Relaxed surfaces of BeSiAl2As4 (I-42m)

Miller indices refer to the conventional cell with roughly a = 5.5 Å, c = 11.1 Å. A slab's termination, or an adsorbate's site, needn't be the most stable one. Unless it was free, the lattice is the bulk crystal's, which may come from another functional.

A (102) slab with H added as an adsorbate (8 Al, 16 As, 4 Be, 1 H and 4 Si atoms, net moment 1 μB), relaxed in r2SCAN with the first 16 atoms held:
33
Lattice="5.5038 0 0 0 15.602 0 0 0 19.942" pbc="T T F"
As 1.467 3.805 5.54
As 1.466 11.587 5.509
As 1.282 7.92 5.621
As 1.252 0.058 5.655
Al 2.487 5.94 6.24
Be 2.5 9.748 6.239
Al 2.47 13.605 6.241
Si 2.471 1.856 6.318
Al 0.096 3.899 7.6
Al 0.209 11.67 7.583
Si 0.152 7.855 7.671
As 4.197 9.728 7.691
Be 0.115 15.58 7.733
As 4.272 1.844 7.784
As 4.258 5.916 7.849
As 4.311 13.72 7.805
As 1.477 4.002 9.633
As 1.549 7.709 9.642
As 1.497 15.578 9.602
As 1.466 11.766 9.747
Be 2.891 5.811 9.752
Al 2.892 9.775 9.784
Si 2.91 13.667 9.766
Al 2.87 2.005 9.863
Al 5.22 7.577 11.224
Be 5.293 11.895 11.19
Al 5.243 15.591 11.241
Si 0.016 3.971 11.513
As 4.511 9.854 11.631
As 3.927 5.702 11.803
As 4.025 13.588 11.832
As 4.193 2.04 11.918
H 0.948 4.036 12.67

A (102) slab with H added as an adsorbate (8 Al, 16 As, 4 Be, 1 H and 4 Si atoms, net moment 1 μB), relaxed in r2SCAN with the first 16 atoms held:
33
Lattice="5.5038 0 0 0 15.602 0 0 0 19.942" pbc="T T F"
As 1.467 3.805 5.54
As 1.466 11.587 5.509
As 1.282 7.92 5.621
As 1.252 0.058 5.655
Al 2.487 5.94 6.24
Be 2.5 9.748 6.239
Al 2.47 13.605 6.241
Si 2.471 1.856 6.318
Al 0.096 3.899 7.6
Al 0.209 11.67 7.583
Si 0.152 7.855 7.671
As 4.197 9.728 7.691
Be 0.115 15.58 7.733
As 4.272 1.844 7.784
As 4.258 5.916 7.849
As 4.311 13.72 7.805
As 1.509 3.977 9.632
As 1.563 7.758 9.63
As 1.496 15.568 9.601
Be 2.799 5.846 9.656
Al 2.966 9.812 9.847
As 1.443 11.743 9.753
Si 2.893 13.631 9.769
Al 2.894 1.968 9.857
Al 5.296 8.026 11.234
Be 5.246 11.754 11.204
Al 5.239 15.536 11.236
As 4.219 5.813 11.441
Si 0.085 3.857 11.502
As 4.024 13.552 11.818
As 4.193 2.011 11.949
As 4.173 9.941 11.975
H 3.462 5.728 12.74

A (102) slab with H added as an adsorbate (8 Al, 16 As, 4 Be, 1 H and 4 Si atoms, net moment 0.3 μB), relaxed in r2SCAN with the first 16 atoms held:
33
Lattice="5.5038 0 0 0 15.602 0 0 0 19.942" pbc="T T F"
As 1.467 3.805 5.54
As 1.466 11.587 5.509
As 1.282 7.92 5.621
As 1.252 0.058 5.655
Al 2.487 5.94 6.24
Be 2.5 9.748 6.239
Al 2.47 13.605 6.241
Si 2.471 1.856 6.318
Al 0.096 3.899 7.6
Al 0.209 11.67 7.583
Si 0.152 7.855 7.671
As 4.197 9.728 7.691
Be 0.115 15.58 7.733
As 4.272 1.844 7.784
As 4.258 5.916 7.849
As 4.311 13.72 7.805
As 1.543 7.712 9.646
As 1.508 15.577 9.596
As 1.505 3.999 9.662
Al 2.871 9.787 9.745
Be 2.902 5.85 9.758
As 1.454 11.774 9.756
Si 2.916 13.656 9.764
Al 2.912 1.984 9.869
Si 5.094 3.91 10.997
Al 5.232 7.583 11.207
Be 5.301 11.899 11.199
Al 5.251 15.56 11.217
As 4.47 9.853 11.66
As 4.022 13.579 11.845
As 3.94 5.721 11.877
As 4.208 2 11.991
H 3.472 9.844 12.786

A (102) slab with H added as an adsorbate (8 Al, 16 As, 4 Be, 1 H and 4 Si atoms, net moment 1 μB), relaxed in r2SCAN with the first 16 atoms held:
33
Lattice="5.5038 0 0 0 15.602 0 0 0 19.942" pbc="T T F"
As 1.467 3.805 5.54
As 1.466 11.587 5.509
As 1.282 7.92 5.621
As 1.252 0.058 5.655
Al 2.487 5.94 6.24
Be 2.5 9.748 6.239
Al 2.47 13.605 6.241
Si 2.471 1.856 6.318
Al 0.096 3.899 7.6
Al 0.209 11.67 7.583
Si 0.152 7.855 7.671
As 4.197 9.728 7.691
Be 0.115 15.58 7.733
As 4.272 1.844 7.784
As 4.258 5.916 7.849
As 4.311 13.72 7.805
As 1.556 7.74 9.635
As 1.418 15.57 9.632
As 1.513 3.998 9.664
Be 2.857 5.868 9.712
As 1.475 11.726 9.745
Si 2.844 13.672 9.714
Al 2.868 1.939 9.85
Al 2.977 9.771 9.858
Si 5.207 3.991 11.136
Al 5.22 7.818 11.201
Be 5.282 11.577 11.193
As 4.348 13.586 11.507
Al 0.172 0.091 11.768
As 3.986 5.801 11.78
As 4.195 2.084 11.919
As 4.203 9.826 11.958
H 1.093 15.522 13.046

A (102) slab (8 Al, 16 As, 4 Be and 4 Si atoms), relaxed in r2SCAN with the first 16 atoms held:
32
Lattice="5.5038 0 0 0 15.602 0 0 0 19.942" pbc="T T F"
As 1.467 3.805 5.54
As 1.466 11.587 5.509
As 1.282 7.92 5.621
As 1.252 0.058 5.655
Al 2.487 5.94 6.24
Be 2.5 9.748 6.239
Al 2.47 13.605 6.241
Si 2.471 1.856 6.318
Al 0.096 3.899 7.6
Al 0.209 11.67 7.583
Si 0.152 7.855 7.671
As 4.197 9.728 7.691
Be 0.115 15.58 7.733
As 4.272 1.844 7.784
As 4.258 5.916 7.849
As 4.311 13.72 7.805
As 1.558 7.742 9.638
As 1.505 15.545 9.594
As 1.519 4.015 9.659
Be 2.868 5.88 9.708
Al 2.847 1.959 9.843
As 1.446 11.734 9.751
Si 2.905 13.608 9.772
Al 2.96 9.793 9.858
Si 5.223 4.01 11.125
Al 5.221 7.86 11.201
Be 5.254 11.717 11.204
Al 5.239 15.525 11.205
As 4.002 5.806 11.789
As 4.035 13.544 11.822
As 4.221 2.059 11.9
As 4.215 9.879 11.933
